Relaxed point defects in CdInPSe (R3m)

Each is one defect in a periodic cell, named by the atoms that it adds and removes. Nearby atoms may have rearranged, and its site needn't be the most stable one. Unless it was free, the lattice is the bulk crystal's, which may come from another functional.

V in place of one In atom (Cd12In11P12Se12V, charge +2), relaxed in r2SCAN+rVV10:
48
Lattice="-8.4226 2.4314 -6.9843 -2.1056 -8.5099 -6.9843 -10.5282 1.2157 6.9843" pbc="T T T"
P -10.475 -6.052 -11.45
In -10.549 -3.622 -10.674
Se -4.176 -7.28 -8.063
Se -8.391 0.018 -8.064
Se -14.699 -3.656 -7.972
Se -6.386 -3.688 -7.992
Se -10.509 -3.62 -8.017
Cd -16.815 -4.892 -7.004
Cd -12.56 -4.893 -6.981
Cd -4.257 -4.867 -6.975
Cd -6.342 -1.253 -6.973
Cd -14.722 -1.208 -6.964
Cd -10.511 -1.184 -6.992
Cd -8.484 -4.899 -6.915
P -16.823 -4.876 -4.472
P -18.948 -1.199 -4.474
P -10.523 -1.203 -4.463
P -12.616 2.423 -4.464
P -12.405 -5.008 -4.377
P -4.258 -4.867 -4.446
P -6.339 -1.26 -4.444
P -14.773 -1.242 -4.437
P -8.587 -4.962 -4.302
In -14.719 -6.128 -3.705
In -16.879 -2.455 -3.664
In -12.617 -2.416 -3.687
In -4.224 -2.444 -3.674
In -14.708 1.21 -3.687
In -10.489 1.234 -3.708
In -6.301 1.18 -3.688
V -10.502 -6.073 -3.633
In -6.32 -6.13 -3.637
In -8.465 -2.414 -3.636
Se -10.512 -6.078 -1.291
Se -12.664 -2.465 -1.061
Se -14.782 1.203 -1.061
Se -10.526 1.213 -1.053
Se -8.413 -2.403 -0.988
Se -4.201 -2.426 -1.044
Se -6.286 1.216 -1.032
Cd -12.653 -0.013 -0.056
Cd -10.545 -3.624 -0.023
Cd -4.175 0 -0.01
Cd -0.014 -0.013 -0.007
Cd -8.411 0.065 0.003
P -12.655 -0.017 2.474
P -8.427 0.258 2.606
In -10.556 -1.182 3.277

V in place of one In atom (Cd12In11P12Se12V, atomic moments summing to 1.8 μB), loosely relaxed in r2SCAN+rVV10:
48
Lattice="-8.4226 2.4314 -6.9843 -2.1056 -8.5099 -6.9843 -10.5282 1.2157 6.9843" pbc="T T T"
P -10.503 -6.07 -11.446
In -10.535 -3.632 -10.685
Se -8.416 0.003 -8.051
Se -4.201 -7.296 -8.048
Se -14.703 -3.667 -8.002
Se -6.361 -3.675 -8.02
Se -10.518 -3.644 -8.036
Cd -16.836 -4.876 -6.996
Cd -4.233 -4.867 -6.983
Cd -14.751 -1.226 -6.976
Cd -10.523 -1.214 -6.981
Cd -6.33 -1.236 -6.982
Cd -12.591 -4.888 -6.933
Cd -8.461 -4.887 -6.914
P -16.819 -4.879 -4.463
P -18.949 -1.193 -4.465
P -10.528 -1.215 -4.451
P -12.481 -4.946 -4.393
P -8.539 -4.937 -4.365
P -4.24 -4.867 -4.45
P -14.752 -1.228 -4.445
P -6.331 -1.244 -4.449
P -12.629 2.421 -4.449
In -14.68 -6.084 -3.717
In -6.349 -6.091 -3.678
In -12.63 -2.462 -3.712
In -8.443 -2.462 -3.68
In -16.86 -2.445 -3.696
In -4.21 -2.436 -3.691
In -14.763 1.228 -3.714
In -10.513 1.218 -3.704
In -6.302 1.195 -3.698
V -10.502 -6.064 -3.575
Se -10.514 -6.075 -1.139
Se -12.649 -2.441 -1.058
Se -14.753 1.203 -1.059
Se -10.52 1.215 -1.058
Se -6.306 1.218 -1.05
Se -8.418 -2.397 -1.02
Se -4.211 -2.434 -1.047
Cd -10.534 -3.641 -0.014
Cd -12.638 -0.005 -0.02
Cd -4.204 -0.001 0.005
Cd -8.418 0.041 0.051
P -12.638 -0.008 2.512
P -8.415 0.173 2.591
In -10.497 -1.169 3.262
Cd -10.525 1.211 6.975

V in place of one In atom (Cd12In11P12Se12V, charge -2, atomic moments summing to 3 μB), loosely relaxed in r2SCAN+rVV10:
48
Lattice="-8.4226 2.4314 -6.9843 -2.1056 -8.5099 -6.9843 -10.5282 1.2157 6.9843" pbc="T T T"
P -10.537 -6.09 -11.444
In -10.544 -3.663 -10.67
Se -4.198 -7.296 -8.044
Se -14.723 -3.666 -8.03
Se -10.531 -3.66 -8.021
Se -6.344 -3.667 -8.01
Se -8.414 0.005 -8.041
Cd -16.895 -4.832 -6.992
Cd -14.774 -1.238 -6.967
Cd -10.517 -1.219 -6.968
Cd -12.645 -4.87 -6.893
Cd -8.447 -4.879 -6.87
P -16.873 -4.868 -4.455
P -4.198 -4.842 -4.451
P -18.972 -1.252 -4.452
P -12.516 -4.945 -4.378
P -14.748 -1.228 -4.436
P -10.515 -1.228 -4.438
P -6.285 -1.213 -4.449
P -12.636 2.445 -4.44
P -8.544 -4.928 -4.35
V -10.538 -6.102 -3.681
In -14.698 -6.023 -3.742
In -6.354 -6.03 -3.722
In -12.636 -2.496 -3.745
In -8.392 -2.484 -3.722
In -16.855 -2.441 -3.694
In -4.163 -2.408 -3.704
In -14.79 1.235 -3.748
In -10.539 1.206 -3.705
In -6.325 1.212 -3.685
Se -10.519 -6.073 -1.168
Se -12.614 -2.428 -1.062
Se -14.723 1.225 -1.065
Se -8.427 -2.409 -1.045
Se -4.215 -2.439 -1.042
Se -10.508 1.224 -1.049
Se -6.321 1.215 -1.035
Cd -12.572 -7.262 -0.02
Cd -10.521 -3.708 -0.004
Cd -14.722 -3.643 -0.002
Cd -16.828 0.005 0
Cd -12.628 -0.001 0.008
Cd -4.201 0.003 0.016
Cd -8.431 -0.004 0.089
P -12.592 0.02 2.543
P -8.444 0.113 2.606
In -10.469 -1.226 3.248

V in place of one In atom (Cd12In11P12Se12V, charge -1, atomic moments summing to 2.4 μB), loosely relaxed in r2SCAN+rVV10:
48
Lattice="-8.4226 2.4314 -6.9843 -2.1056 -8.5099 -6.9843 -10.5282 1.2157 6.9843" pbc="T T T"
P -10.506 -6.07 -11.448
In -10.533 -3.632 -10.682
Se -4.199 -7.3 -8.036
Se -14.716 -3.675 -8.021
Se -6.354 -3.673 -8.018
Se -10.516 -3.649 -8.034
Se -8.418 0.008 -8.036
Cd -16.873 -4.857 -6.994
Cd -4.219 -4.865 -6.982
Cd -14.77 -1.238 -6.983
Cd -10.526 -1.217 -6.974
Cd -6.319 -1.226 -6.982
Cd -12.61 -4.867 -6.917
Cd -8.451 -4.882 -6.883
P -16.826 -4.878 -4.457
P -18.949 -1.196 -4.456
P -14.759 -1.233 -4.453
P -8.58 -4.96 -4.356
P -12.508 -4.888 -4.386
P -4.231 -4.863 -4.447
P -10.521 -1.217 -4.443
P -6.324 -1.24 -4.447
P -12.625 2.429 -4.443
In -6.376 -6.064 -3.704
In -14.675 -6.048 -3.716
In -8.435 -2.5 -3.703
In -16.86 -2.446 -3.697
In -12.647 -2.445 -3.722
In -4.193 -2.426 -3.701
In -14.753 1.203 -3.725
In -10.513 1.217 -3.703
In -6.305 1.197 -3.696
V -10.572 -6.109 -3.647
Se -10.501 -6.066 -1.159
Se -12.636 -2.431 -1.054
Se -14.739 1.209 -1.057
Se -8.431 -2.405 -1.036
Se -4.218 -2.44 -1.048
Se -10.506 1.224 -1.048
Se -6.308 1.222 -1.048
Cd -12.583 -7.269 -0.018
Cd -10.534 -3.679 -0.009
Cd -12.629 0.001 -0.004
Cd -4.207 -0.004 0.011
Cd -8.41 0.016 0.066
P -12.614 0.009 2.532
P -8.377 0.114 2.596
In -10.467 -1.178 3.267

V in place of one In atom (Cd12In11P12Se12V, charge +1, atomic moments summing to 1 μB), relaxed in r2SCAN+rVV10:
48
Lattice="-8.4226 2.4314 -6.9843 -2.1056 -8.5099 -6.9843 -10.5282 1.2157 6.9843" pbc="T T T"
P -10.485 -6.057 -11.451
In -10.534 -3.622 -10.681
Se -4.188 -7.288 -8.048
Se -14.704 -3.661 -7.992
Se -6.385 -3.688 -7.996
Se -10.507 -3.631 -8.028
Se -8.403 0.012 -8.05
Cd -16.822 -4.892 -7.002
Cd -12.574 -4.887 -6.967
Cd -4.247 -4.866 -6.974
Cd -14.737 -1.22 -6.969
Cd -10.516 -1.2 -6.985
Cd -6.336 -1.248 -6.972
Cd -8.483 -4.899 -6.893
P -16.817 -4.877 -4.469
P -18.943 -1.191 -4.47
P -10.528 -1.211 -4.456
P -12.624 2.422 -4.457
P -12.452 -5 -4.406
P -4.245 -4.867 -4.444
P -14.764 -1.236 -4.439
P -6.332 -1.249 -4.443
P -8.57 -4.952 -4.296
In -14.697 -6.107 -3.705
In -6.334 -6.11 -3.661
In -16.873 -2.453 -3.675
In -12.621 -2.448 -3.705
In -8.453 -2.437 -3.661
In -4.214 -2.439 -3.68
In -14.742 1.226 -3.707
In -10.499 1.227 -3.712
In -6.297 1.192 -3.695
V -10.511 -6.074 -3.6
Se -10.494 -6.065 -1.22
Se -12.661 -2.453 -1.066
Se -14.77 1.197 -1.067
Se -10.52 1.215 -1.061
Se -8.414 -2.404 -1.009
Se -4.206 -2.432 -1.043
Se -6.29 1.223 -1.043
Cd -10.541 -3.622 -0.019
Cd -12.644 -0.008 -0.041
Cd -4.189 -0.002 -0.001
Cd -8.409 0.053 0.016
P -12.645 -0.012 2.492
P -8.445 0.219 2.576
In -10.525 -1.171 3.278
Cd -10.53 1.211 6.974
